Relaxed structures: WSi2N4 on PbI2

In the stack, the two sheets are strained by up to about 3% to share a cell.

The stack (I6N28Pb3Si14W7), relaxed in r2SCAN+rVV10:
58
Lattice="7.7841 0 0 -3.892 6.7412 0 0 0 28.2553" pbc="T T F"
I 2.594 -0.001 6.969
I -1.297 2.247 6.969
I 2.594 4.495 6.969
Pb 0 -0.001 8.882
Pb 3.892 2.247 8.885
Pb 0 4.494 8.884
I 5.187 0 10.799
I 1.301 2.25 10.795
I 5.188 4.491 10.799
N 3.644 0.813 14.316
N 0.864 1.774 14.327
N 5.87 2.737 14.315
N 3.09 3.702 14.315
N 0.31 4.663 14.312
N -2.47 5.63 14.321
N 2.535 6.589 14.32
Si 1.977 0.492 14.794
Si -0.804 1.453 14.793
Si 4.202 2.417 14.788
Si 1.422 3.38 14.789
Si -1.358 4.343 14.788
Si 3.647 5.306 14.791
Si 0.865 6.268 14.787
N 1.978 0.491 16.53
N -0.803 1.454 16.529
N 4.202 2.417 16.526
N 1.423 3.381 16.527
N -1.357 4.343 16.526
N 3.647 5.306 16.529
N 0.865 6.27 16.525
W 0.31 0.17 17.771
W 5.314 1.133 17.769
W 2.535 2.097 17.769
W -0.245 3.059 17.77
W 4.759 4.022 17.77
W 1.978 4.986 17.769
W -0.802 5.948 17.77
N 1.979 0.492 19.013
N -0.802 1.454 19.013
N 4.202 2.417 19.013
N 1.422 3.38 19.013
N -1.358 4.343 19.013
N 3.646 5.306 19.013
N 0.866 6.269 19.013
Si 1.979 0.491 20.75
Si -0.802 1.454 20.75
Si 4.202 2.417 20.75
Si 1.422 3.38 20.751
Si -1.358 4.344 20.752
Si 3.646 5.305 20.751
Si 0.866 6.269 20.751
N 3.647 0.812 21.226
N 0.866 1.775 21.226
N 5.87 2.738 21.225
N 3.09 3.701 21.226
N 0.31 4.664 21.225
N -2.47 5.628 21.226
N 2.534 6.59 21.226
